Relaxed structures from a DFT study of interstitial Cl in amorphous In-Zn oxide (In:Zn = 1:2)

They can include metastable forms and reference structures, such as a clean host or a free molecule. Learned potentials proposed many of the starting structures, and made any amorphous part.

A periodic cell (ClIn24O84Zn48, charge -1), relaxed in r2SCAN:
157
Lattice="12.459 0 0 0 12.459 0 0 0 12.459" pbc="T T T"
O 5.769 1.31 0.061
In 12.342 6.892 0.114
Zn 1.366 10.974 0.087
Zn 1.596 4.113 0.252
Zn 5.73 9.309 0.332
O 8.188 12.351 0.312
Zn 11.929 2.038 0.369
In 5.222 3.401 0.406
Zn 8.289 2.094 0.468
Zn 2.784 1.515 0.694
O 10.14 2.878 0.717
O 7.36 4.113 0.717
O 4.679 5.48 0.948
In 9.568 4.899 1.014
O 12.078 11.189 1.066
In 10.146 12.165 1.058
O 11.631 5.296 1.177
Zn 11.328 9.439 1.185
O 5.264 11.051 1.152
In 6.593 6.303 1.343
O 8.787 6.892 1.296
Zn 8.334 8.856 1.315
O 1.216 2.454 1.376
Zn 6.629 0.096 1.557
O 9.602 10.169 1.712
O 2.014 10.551 1.837
O 6.54 8.407 1.886
O 12.453 8.081 1.964
O 11.43 0.966 2.125
Cl 3.627 7.897 2.11
O 3.499 0.953 2.48
O 8.231 1.959 2.486
O 5.169 3.408 2.538
Zn 1.629 8.822 2.63
Zn 3.827 4.974 2.668
In 3.75 11.356 2.681
In 10.334 2.606 2.904
Zn 7.209 3.73 2.928
O 1.816 4.934 2.892
Zn 12.205 5.241 2.988
In 0.424 11.93 2.962
O 9.314 4.528 3.083
O 6.93 5.747 3.323
In 1.493 2.813 3.383
O 6.311 0.245 3.497
Zn 9.028 10.27 3.542
Zn 8.796 6.432 3.648
Zn 6.19 9.092 3.597
Zn 11.492 8.275 3.796
O 9.667 12.045 3.838
In 4.896 1.898 3.923
O 12.012 3.495 3.88
O 9.541 8.256 4.046
O 12.044 10.216 4.121
O 4.716 10.316 4.168
O 2.169 11.415 4.28
In 8.158 0.96 4.411
O 0.673 1.077 4.432
Zn 1.887 6.22 4.445
O 12.09 6.536 4.443
O 3.881 5.545 4.521
O 1.882 8.26 4.572
O 7.485 10.083 4.678
O 3.011 2.661 4.838
Zn 5.724 6.076 4.769
O 6.817 2.955 4.884
Zn 3.731 8.732 4.861
O 9.771 2.254 4.992
O 5.527 7.976 5.03
Zn 10.876 11.421 5.201
Zn 2.489 0.613 5.285
Zn 8.678 3.84 5.32
Zn 1.215 10.093 5.284
In 6.03 11.523 5.43
O 9.019 5.754 5.531
O 4.698 0.722 5.69
Zn 8.721 8.906 5.74
In 11.78 2.113 5.757
Zn 3.437 4.314 5.949
In 11.03 5.968 6.153
O 7.752 0.115 6.34
O 1.843 5.649 6.4
O 10.038 10.139 6.526
Zn 6.161 3.805 6.649
O 6.081 5.763 6.635
O 11.456 0.108 6.652
O 11.529 4.022 6.702
O 3.531 8.645 6.89
In 5.655 8.382 7.063
In 1.645 7.654 7.175
O 7.798 8.135 7.207
O 1.026 9.813 7.167
O 2.612 12.33 7.154
O 0.873 2.203 7.33
O 8.114 3.526 7.309
Zn 0.983 4.183 7.316
O 5.427 10.612 7.256
O 4.401 3.467 7.434
O 11.892 7.517 7.376
In 7.99 5.992 7.461
Zn 11.595 9.49 7.519
Zn 3.316 10.536 7.472
Zn 0.719 0.136 7.568
In 4.143 1.381 7.624
Zn 7.682 1.62 7.652
In 9.588 11.732 7.858
Zn 10.011 3.637 8.033
O 9.943 5.635 8.093
O 9.328 1.149 8.552
O 6.048 1.066 8.68
Zn 6.294 11.565 8.726
Zn 7.996 9.008 8.967
Zn 11.008 6.851 9.091
O 5.946 8.556 9.147
O 11.05 10.642 9.105
O 1.732 4.282 9.169
O 1.839 7.686 9.219
O 8.087 10.922 9.239
O 7.107 5.68 9.291
O 0.74 0.371 9.538
O 3.202 1.731 9.465
In 0.656 2.467 9.542
O 11.015 3.055 9.536
O 3.148 10.63 9.479
O 9.574 8.122 9.697
Zn 1.655 9.435 9.765
In 3.721 3.721 9.932
Zn 1.667 6.018 10.146
Zn 2.611 12.443 10.063
In 5.577 6.794 10.192
Zn 4.687 9.701 10.21
Zn 9.856 1.632 10.342
O 3.806 5.78 10.372
O 12.104 6.209 10.518
Zn 11.003 9.32 10.493
Zn 11.902 11.809 10.491
Zn 6.337 1.636 10.553
O 5.674 3.517 10.726
O 5.756 11.316 10.685
In 7.609 4.439 10.878
Zn 11.272 4.45 10.881
O 8.155 2.369 10.962
O 0.462 10.127 11.055
Zn 7.694 11.101 11.273
O 9.525 5.288 11.36
O 0.278 3.244 11.489
In 8.864 7.373 11.528
O 10.899 0.543 11.608
O 4.565 8.301 11.592
O 6.941 6.461 11.743
O 7.705 9.251 11.904
O 2.723 12.345 12.032
O 3.256 3.162 12.107
O 10.812 8.318 12.113
Zn 4.674 12.154 12.075
O 1.76 6.046 12.255
Zn 3.582 6.681 12.289

A periodic cell (ClIn24O84Zn48, charge -1), relaxed in HSE06:
157
Lattice="12.459 0 0 0 12.459 0 0 0 12.459" pbc="T T T"
O 5.773 1.318 0.055
In 12.329 6.886 0.123
Zn 1.386 10.988 0.098
Zn 1.581 4.104 0.255
Zn 5.729 9.289 0.342
O 8.201 12.351 0.308
Zn 11.919 2.033 0.38
In 5.231 3.402 0.414
Zn 8.285 2.102 0.464
Zn 2.79 1.51 0.707
O 10.136 2.889 0.72
O 7.354 4.12 0.719
O 4.69 5.476 0.949
In 9.557 4.9 1.023
In 10.152 12.164 1.047
O 12.097 11.208 1.088
O 11.611 5.306 1.182
Zn 11.341 9.455 1.178
O 5.271 11.043 1.153
In 6.595 6.307 1.337
O 8.781 6.888 1.277
Zn 8.347 8.854 1.313
O 1.214 2.437 1.385
Zn 6.632 0.093 1.553
O 9.608 10.181 1.71
O 2.04 10.52 1.824
O 6.553 8.403 1.894
O 12.447 8.082 1.959
O 11.402 0.961 2.132
Cl 3.654 7.88 2.111
O 3.531 0.923 2.466
O 8.236 1.956 2.481
O 5.161 3.396 2.534
Zn 1.642 8.798 2.6
Zn 3.824 4.966 2.667
In 3.746 11.338 2.671
In 10.318 2.604 2.901
Zn 7.204 3.731 2.927
O 1.806 4.925 2.901
Zn 12.196 5.239 2.995
In 0.401 11.931 2.979
O 9.309 4.527 3.078
O 6.924 5.755 3.31
In 1.465 2.815 3.382
O 6.321 0.25 3.493
Zn 9.038 10.282 3.545
Zn 6.181 9.096 3.602
Zn 8.784 6.428 3.663
Zn 11.481 8.274 3.79
In 4.894 1.879 3.9
O 11.996 3.487 3.87
O 9.658 12.051 3.864
O 9.532 8.263 4.047
O 12.022 10.23 4.125
O 4.706 10.324 4.169
O 2.145 11.425 4.251
In 8.157 0.97 4.406
O 0.655 1.083 4.436
Zn 1.89 6.223 4.449
O 12.078 6.538 4.45
O 3.881 5.555 4.51
O 1.891 8.261 4.543
O 7.478 10.092 4.669
O 3.004 2.653 4.792
Zn 5.722 6.089 4.768
O 6.837 2.944 4.86
Zn 3.734 8.727 4.863
O 9.779 2.254 4.985
O 5.532 7.986 5.052
Zn 1.208 10.075 5.248
Zn 10.867 11.441 5.225
Zn 2.496 0.613 5.264
Zn 8.685 3.838 5.321
In 6.03 11.535 5.415
O 9.031 5.754 5.536
O 4.69 0.72 5.668
Zn 8.708 8.928 5.743
In 11.772 2.124 5.757
Zn 3.449 4.301 5.912
In 11.027 5.979 6.155
O 7.733 0.122 6.312
O 1.853 5.665 6.409
O 10.04 10.141 6.544
Zn 6.183 3.781 6.629
O 6.112 5.721 6.608
O 11.461 0.125 6.667
O 11.53 4.041 6.697
O 3.531 8.654 6.89
In 5.654 8.443 7.061
O 1.036 9.789 7.133
O 2.617 12.355 7.146
In 1.656 7.657 7.192
O 7.783 8.135 7.204
O 5.429 10.633 7.249
O 0.842 2.231 7.342
O 8.132 3.504 7.304
Zn 0.988 4.204 7.323
O 4.414 3.439 7.366
O 11.9 7.503 7.385
In 7.976 5.998 7.456
Zn 11.612 9.478 7.508
Zn 3.297 10.548 7.478
Zn 0.732 0.184 7.57
In 4.177 1.381 7.61
Zn 7.72 1.595 7.642
In 9.619 11.698 7.899
Zn 10.01 3.673 8.03
O 9.923 5.656 8.08
O 9.328 1.091 8.583
O 6.072 1.067 8.668
Zn 6.318 11.573 8.725
Zn 7.991 8.982 8.975
Zn 10.998 6.842 9.095
O 5.929 8.533 9.138
O 11.08 10.625 9.114
O 1.726 4.26 9.192
O 1.821 7.686 9.228
O 8.096 10.894 9.239
O 7.107 5.681 9.291
O 0.752 0.415 9.547
O 3.297 1.72 9.465
In 0.592 2.493 9.539
O 10.982 3.07 9.546
O 3.144 10.633 9.481
O 9.573 8.114 9.72
Zn 1.673 9.429 9.802
In 3.695 3.703 9.99
Zn 2.621 0.008 10.06
Zn 1.655 6.015 10.156
In 5.571 6.78 10.187
Zn 4.692 9.696 10.205
Zn 9.838 1.634 10.355
O 3.806 5.769 10.37
Zn 6.328 1.665 10.538
O 12.089 6.205 10.532
Zn 11.006 9.312 10.505
Zn 11.931 11.815 10.483
O 5.662 3.537 10.742
O 5.76 11.306 10.679
In 7.596 4.452 10.886
Zn 11.251 4.453 10.911
O 8.144 2.394 10.96
O 0.468 10.137 11.073
Zn 7.688 11.085 11.278
O 9.504 5.29 11.376
O 0.262 3.24 11.494
In 8.861 7.366 11.537
O 10.901 0.531 11.606
O 4.565 8.294 11.585
O 6.932 6.464 11.738
O 7.713 9.238 11.91
O 2.739 12.353 12.026
O 3.259 3.169 12.131
O 10.817 8.315 12.123
Zn 4.692 12.15 12.081
O 1.746 6.05 12.26
Zn 3.583 6.665 12.287

A periodic cell (In24O84Zn48), relaxed in r2SCAN:
156
Lattice="12.459 0 0 0 12.459 0 0 0 12.459" pbc="T T T"
Zn 1.664 4.022 0.129
Zn 3.53 6.711 0.055
In 12.39 6.815 0.074
In 5.307 3.534 0.223
Zn 1.605 10.805 0.278
O 8.193 12.305 0.328
Zn 11.912 2.035 0.407
Zn 8.307 2.073 0.415
O 7.419 4.002 0.488
Zn 2.857 1.572 0.701
O 10.124 2.951 0.684
O 8.297 6.905 0.779
Zn 4.773 9.393 0.753
Zn 8.15 8.982 0.866
In 9.388 4.993 0.959
In 10.176 12.049 0.999
Zn 11.509 9.377 1.113
O 11.427 5.435 1.232
O 12.331 11.135 1.219
O 5.255 11.25 1.162
O 1.253 2.484 1.377
O 2.879 9.843 1.425
Zn 6.626 0.198 1.539
In 6.231 6.643 1.503
O 9.652 10.018 1.518
O 6.398 8.729 1.75
O 0.278 8.037 1.868
O 3.905 7.011 1.967
O 11.316 0.993 2.068
Zn 2.235 8.204 2.296
O 5.09 3.736 2.372
O 3.557 1.052 2.49
O 8.17 2.03 2.479
In 3.743 11.43 2.668
In 10.242 2.72 2.846
Zn 3.764 5.196 2.83
Zn 7.157 3.876 2.92
O 9.148 4.629 3.022
O 1.77 4.995 2.988
Zn 12.184 5.257 2.952
In 0.133 12.037 3.099
O 6.852 5.936 3.33
In 1.477 2.869 3.381
Zn 9.123 10.078 3.382
O 6.297 0.352 3.48
Zn 6.25 9.164 3.599
Zn 11.596 8.225 3.674
O 9.79 11.896 3.704
O 11.942 3.496 3.825
Zn 8.728 6.438 3.801
In 4.914 2.084 3.873
O 2.029 11.4 3.939
O 9.577 8.191 4.047
O 11.985 10.131 4.091
O 4.685 10.315 4.155
In 8.261 0.787 4.258
O 2.107 8.184 4.278
O 0.678 1.128 4.457
O 12.09 6.526 4.45
Zn 1.793 6.224 4.551
O 7.577 10.167 4.587
O 3.924 5.633 4.722
O 3.022 2.753 4.785
O 9.678 2.257 4.942
O 6.595 3.277 4.878
Zn 3.861 8.607 4.88
Zn 5.779 6.078 4.962
Zn 1.292 9.893 4.966
Zn 2.505 0.53 5.15
O 5.702 8.019 5.076
Zn 10.832 11.257 5.231
Zn 8.528 3.77 5.441
In 5.986 11.56 5.381
O 4.584 0.731 5.564
O 8.93 5.699 5.636
In 11.703 2.083 5.74
Zn 8.663 8.96 5.759
Zn 3.36 4.311 5.993
In 10.973 5.939 6.131
O 7.685 0.17 6.187
O 1.776 5.618 6.454
O 11.449 0.05 6.581
O 10.045 10.078 6.58
O 11.446 3.983 6.673
Zn 6.089 3.903 6.785
O 6.108 5.892 6.933
O 3.559 8.543 6.894
O 1.075 9.681 6.874
O 2.572 12.242 7.019
In 5.678 8.354 7.164
O 5.408 10.595 7.21
O 0.807 2.157 7.298
Zn 0.888 4.136 7.321
O 11.91 7.428 7.326
In 1.67 7.606 7.255
O 7.828 8.204 7.311
O 7.992 3.535 7.437
Zn 3.244 10.449 7.439
Zn 0.718 0.106 7.513
In 4.103 1.294 7.545
O 4.337 3.426 7.454
Zn 11.678 9.414 7.464
Zn 7.684 1.553 7.582
In 8.033 6.102 7.684
In 9.74 11.688 7.933
Zn 9.995 3.553 8.055
O 9.936 5.549 8.187
O 9.4 1.171 8.406
O 6.026 1.026 8.56
Zn 6.321 11.54 8.643
O 1.678 4.195 9.135
Zn 11.187 6.757 9.053
Zn 8.027 9.049 9.146
O 11.243 10.607 9.081
O 5.909 8.519 9.246
O 8.131 11 9.187
O 1.575 7.712 9.294
O 3.225 1.665 9.413
O 0.785 0.302 9.497
In 0.671 2.384 9.523
O 11.032 2.96 9.542
O 9.799 8.117 9.504
O 3.183 10.613 9.464
In 3.768 3.705 9.69
O 3.752 5.774 9.888
O 7.404 6.15 9.892
Zn 1.808 9.392 9.982
Zn 1.73 5.952 10.104
Zn 2.635 12.412 10.105
Zn 9.908 1.489 10.272
Zn 4.777 9.763 10.258
Zn 6.312 1.567 10.446
In 5.436 6.793 10.373
O 5.757 3.504 10.456
O 12.154 6.047 10.531
Zn 11.126 9.262 10.457
O 5.792 11.413 10.643
Zn 12.061 11.726 10.569
In 7.724 4.232 10.754
O 8.187 2.183 10.853
Zn 11.291 4.327 10.91
In 8.986 7.25 11.222
O 0.56 10.096 11.22
Zn 7.686 11.122 11.242
O 9.557 5.18 11.295
O 7.933 9.166 11.398
O 0.301 3.124 11.49
O 10.915 0.417 11.596
O 4.383 8.354 11.619
O 3.354 3.187 12.022
Zn 4.71 12.262 12.038
O 10.884 8.241 12.067
O 2.743 12.349 12.09
O 1.823 5.947 12.22
O 5.322 5.774 12.325
O 5.81 1.409 12.454
